Relaxed surfaces of Nd3CuSiS7 (P63)

Miller indices refer to the conventional cell with roughly a = 10.2 Å, c = 5.8 Å. A slab's termination, or an adsorbate's site, needn't be the most stable one. Unless it was free, the lattice is the bulk crystal's, which may come from another functional.

A (10-10) slab (4 Cu, 12 Nd, 28 S and 4 Si atoms), relaxed in r2SCAN:
48
Lattice="5.7795 0 0 0 10.1922 0 0 0 32.7376" pbc="T T F"
S 1.175 1.598 7.792
S 1.259 8.316 8.293
Si 0.488 0.015 8.969
Nd 0.083 5.815 9.067
S 4.172 10.154 9.147
S 2.909 5.424 9.533
Nd 2.822 2.426 9.891
S 5.684 3.414 10.491
Nd 2.877 8.155 10.777
S 1.289 0.271 10.995
S 5.714 7.21 11.283
Cu 2.802 5.073 11.811
Cu 5.639 5.073 11.992
S 2.795 2.98 12.674
Nd 5.771 2.059 13.021
S 4.214 9.836 12.976
S 2.815 6.767 13.317
Nd 0.022 7.542 14.066
S 5.695 4.679 14.185
S 1.294 10.189 14.928
Si 3.393 10.186 14.908
Nd 2.88 4.524 15.066
S 4.223 1.841 15.579
S 4.224 8.668 16.171
S 1.334 6.621 16.567
S 1.333 3.255 17.159
Nd 5.77 0.573 17.671
Si 0.504 5.102 17.83
S 4.184 5.099 17.81
S 2.805 0.417 18.552
Nd 2.912 7.746 18.672
S 5.705 8.521 19.42
Nd 2.881 3.037 19.717
S 1.324 5.453 19.762
S 5.685 2.116 20.064
Cu 2.749 0.023 20.746
Cu 5.692 0.023 20.927
S 2.824 8.078 21.454
S 4.179 4.825 21.742
Nd 5.767 7.134 21.96
S 2.794 1.682 22.247
Nd 5.711 2.67 22.847
S 0.019 9.864 23.205
S 1.282 5.135 23.591
Nd 2.973 9.473 23.671
Si 3.378 5.081 23.769
S 4.149 6.973 24.445
S 4.065 3.498 24.946

A (11-21) slab (6 Cu, 18 Nd, 42 S and 6 Si atoms), relaxed in r2SCAN with the first 28 atoms held:
72
Lattice="11.7168 0 0 -1.5822 11.6095 0 0 0 27.6525" pbc="T T F"
S 2.179 0.979 11.648
S 6.74 9.922 11.582
S 10.771 3.39 11.871
S 6.001 4.674 12.248
S 0.777 6.415 12.419
S 8.92 6.857 12.575
Cu 7.057 8.083 12.835
Nd 9.651 0.758 13
S 10.003 10.297 13.198
Si 0.089 4.576 13.259
Nd 3.568 5.752 13.27
S 1.638 9.774 13.276
Nd 4.511 9.958 13.342
S 4.912 1.153 13.782
S 1.818 3.601 14.047
Nd -0.552 8 14.423
Nd 1.974 0.595 14.495
S 5.589 7.564 14.455
S 7.959 2.738 14.573
Cu 8.482 9.716 14.746
Nd 7.607 5.59 14.765
S 10.606 5.107 14.944
S 6.672 11.005 15.078
Si 5.948 2.339 15.17
S 11.173 1.578 15.405
S 5.03 4.244 15.471
S 1.904 6.656 15.693
S 8.852 7.94 16.07
S 3.609 7.182 7.901
S 6.349 11.36 8.067
S 9.755 2.805 8.392
S 6.005 3.848 8.694
Cu 4.287 5.258 8.847
Si 8.941 1.039 9.317
S 10.567 6.354 9.293
Nd 5.127 9.081 9.251
S 7.161 7.223 9.395
Nd 1.572 6.831 9.644
Nd 0.47 2.528 9.742
S 0.386 9.465 9.962
Nd 8.329 4.756 10.103
S 10.736 0.17 10.201
S 2.639 4.239 10.273
Nd 9.279 8.696 10.542
Nd 4.954 2.532 10.739
S 3.428 11.139 10.666
Cu 5.651 6.475 10.917
S 7.841 1.833 11.024
Si 1.452 10.655 11.301
S 3.817 7.756 11.424
S 3.654 9.682 16.422
S -0.012 10.226 16.431
Cu 9.816 11.4 16.726
Nd 0.573 4.019 16.856
Nd 6.402 8.953 17.026
Nd 9.012 1.669 17.106
S 6.082 1.537 17.234
Si 2.857 7.837 17.224
S 2.742 2.369 17.607
S 7.829 4.67 17.591
S 4.582 6.812 18.036
Nd 4.952 4.05 18.081
Si 8.863 6.436 18.098
S 8.216 10.859 18.22
Nd 1.966 11.246 18.159
S -0.815 6.333 18.364
Nd -1.247 9.198 18.743
S 10.878 2.772 18.786
Cu 0.953 1.473 18.854
S 1.766 8.491 18.917
S 7.92 7.703 19.409
S 0.013 11.291 20.007

A (10-12) slab (8 Cu, 24 Nd, 56 S and 8 Si atoms), relaxed in r2SCAN with the first 41 atoms held:
96
Lattice="10.1922 0 0 0 18.5754 0 0 0 26.0924" pbc="T T F"
S 9.798 4.771 11.091
Nd 2.451 4.649 11.22
S 6.814 13.333 11.329
S 5.096 17.979 11.257
Si 0 14.936 11.422
Nd 7.187 3.737 11.519
S 8.346 8.044 11.503
S 2.984 12.684 11.541
Cu 0 2.653 11.727
S 1.521 7.51 11.678
Cu 5.096 11.941 11.727
S 8.671 16.383 11.813
S 2.112 1.944 12.017
S 1.846 15.849 11.988
S 8.475 1.295 12.229
S 5.096 5.895 12.173
Nd 8.101 10.943 12.2
S 5.49 9.856 12.467
Nd 2.645 10.031 12.499
S 9.868 13.345 12.808
Nd 0.554 18.278 12.84
Si 5.096 0.056 13.253
S 5.421 2.16 13.429
Nd 9.638 6.589 13.626
S 4.702 14.958 13.837
S 0 9.59 14.004
Nd 7.547 14.836 13.967
S 1.718 4.944 14.075
Si 5.096 6.548 14.168
S 3.25 18.231 14.249
S 8.08 4.295 14.288
Nd 2.091 13.924 14.265
S 6.617 17.697 14.424
Cu 0 3.552 14.474
Cu 5.096 12.84 14.474
S 3.575 7.995 14.56
S 6.942 7.46 14.735
S 7.208 12.131 14.763
Nd 3.005 2.554 14.947
S 0 16.081 14.919
S 3.379 11.481 14.975
S 5.421 0.495 7.742
Si 5.112 17.123 8.155
Nd 9.655 4.749 8.423
S 10.164 7.535 8.447
S 4.575 13.219 8.361
S 1.696 3.177 8.504
S 6.816 16.047 8.593
S 3.242 16.485 8.585
Nd 7.319 13.127 8.748
S 8.102 2.533 8.827
S 6.929 5.887 8.863
S 3.528 6.32 8.869
Cu 0.01 1.804 9.004
Si 5.068 5.045 9.011
Cu 5.069 11.123 8.959
S 7.183 10.446 9.097
Nd 2.13 12.069 9.103
S 10.119 14.105 9.411
Nd 2.918 0.837 9.524
S 3.429 9.722 9.45
S 0.421 18.296 9.624
S 4.834 3.216 9.911
Nd 7.877 18.533 9.877
Nd 5.703 8.289 10.17
Si 10.182 8.293 10.379
S 0.258 10.438 10.539
Nd 4.484 15.011 10.962
S 0.32 1.451 15.095
S 4.822 4.906 15.5
Nd 7.402 1.653 15.58
Nd 5.613 9.693 16.047
Si -0.001 10.169 16.111
S 0.282 12.311 16.12
Nd 4.56 17.04 16.411
S 9.88 6.593 16.513
Nd 2.602 6.433 16.717
S 6.719 15.182 16.707
S 4.956 1.241 16.832
Nd 7.23 5.756 16.917
S 3.023 14.596 16.877
Cu 5.067 13.773 17.114
Si 10.134 16.612 17.085
Cu 10.17 4.494 17.188
S 1.643 9.39 17.246
S 8.384 9.914 17.191
Nd 8.026 12.877 17.426
S 8.603 18.106 17.435
S 2.058 3.724 17.507
Nd 2.67 12.028 17.639
S 1.774 17.658 17.6
S 8.366 3.28 17.778
S 5.106 7.535 17.791
Nd 0.377 1.485 17.85
S 5.397 11.771 18.079
S 9.851 14.92 18.315

A (10-11) slab (6 Cu, 18 Nd, 42 S and 6 Si atoms), relaxed in r2SCAN with the first 32 atoms held:
72
Lattice="10.1922 0 0 5.0961 10.5505 0 0 0 30.6041" pbc="T T F"
Nd 3.005 5.414 12.634
S 4.771 7.891 12.595
S 3.25 2.433 12.715
S 6.617 1.963 13.023
S 10.587 4.434 13.174
Nd 7.741 4.611 13.159
S 9.798 9.716 13.169
Nd 12.643 9.632 13.326
S 10.192 0.532 13.921
Nd 7.187 8.829 13.851
Cu 10.192 7.837 14.335
S 5.096 4.577 14.727
S 12.304 7.227 14.799
Nd 4.542 1.581 15.143
S 8.475 6.656 15.173
Si 10.192 1.682 15.677
S 8.671 3.181 15.679
S 6.814 0.109 16.005
S 1.846 2.711 15.987
S 5.421 7.804 16.106
Nd 10.746 5.278 16.177
S 8.08 10.089 16.379
Si 5.096 5.727 16.483
Cu 10.192 9.42 16.752
S 9.868 0.506 17.43
S 3.25 5.599 17.55
Nd 13.197 8.58 17.469
S 6.617 5.129 17.858
S 4.702 2.332 18.004
S 10.587 7.6 18.009
Nd 7.741 7.777 17.994
Nd 7.547 2.248 18.161
S 4.872 5.114 7.528
S 9.713 6.829 8.439
Nd 12.966 6.318 8.614
Nd 6.98 5.658 9.123
S 5.112 7.897 9.136
Cu 10.161 4.983 9.632
S 5.081 1.132 9.912
S 2.031 4.169 10.028
S 8.531 3.658 10.42
Nd 9.537 8.916 10.353
S 8.716 0.074 10.821
Si 5.075 9.113 10.835
S 6.936 10.15 11.097
S 11.895 7.59 11.238
Nd 10.721 2.218 11.336
S 5.378 4.519 11.286
Si 5.078 2.38 11.54
S 8.02 6.978 11.72
Cu 10.176 6.307 11.959
Nd 2.095 1.457 18.58
S 10.185 3.733 18.866
Cu 5.063 0.445 19.127
S 12.259 10.378 19.597
S 5.051 7.746 19.783
Nd 4.568 4.7 19.869
S 8.457 9.787 19.933
Si 10.336 5.368 20.099
S 8.717 6.394 20.781
S 6.792 3.22 20.931
S 10.346 0.452 21.033
S 12.106 5.922 20.967
Nd 10.808 8.467 20.958
S 2.969 2.701 21.128
Cu 5.032 2.004 21.582
Si 4.989 8.874 21.596
Nd 7.803 0.935 22.058
Nd 2.623 0.255 22.365
S 13.308 8.761 22.61
S 5.313 0.147 22.89
S 6.505 8.414 22.96
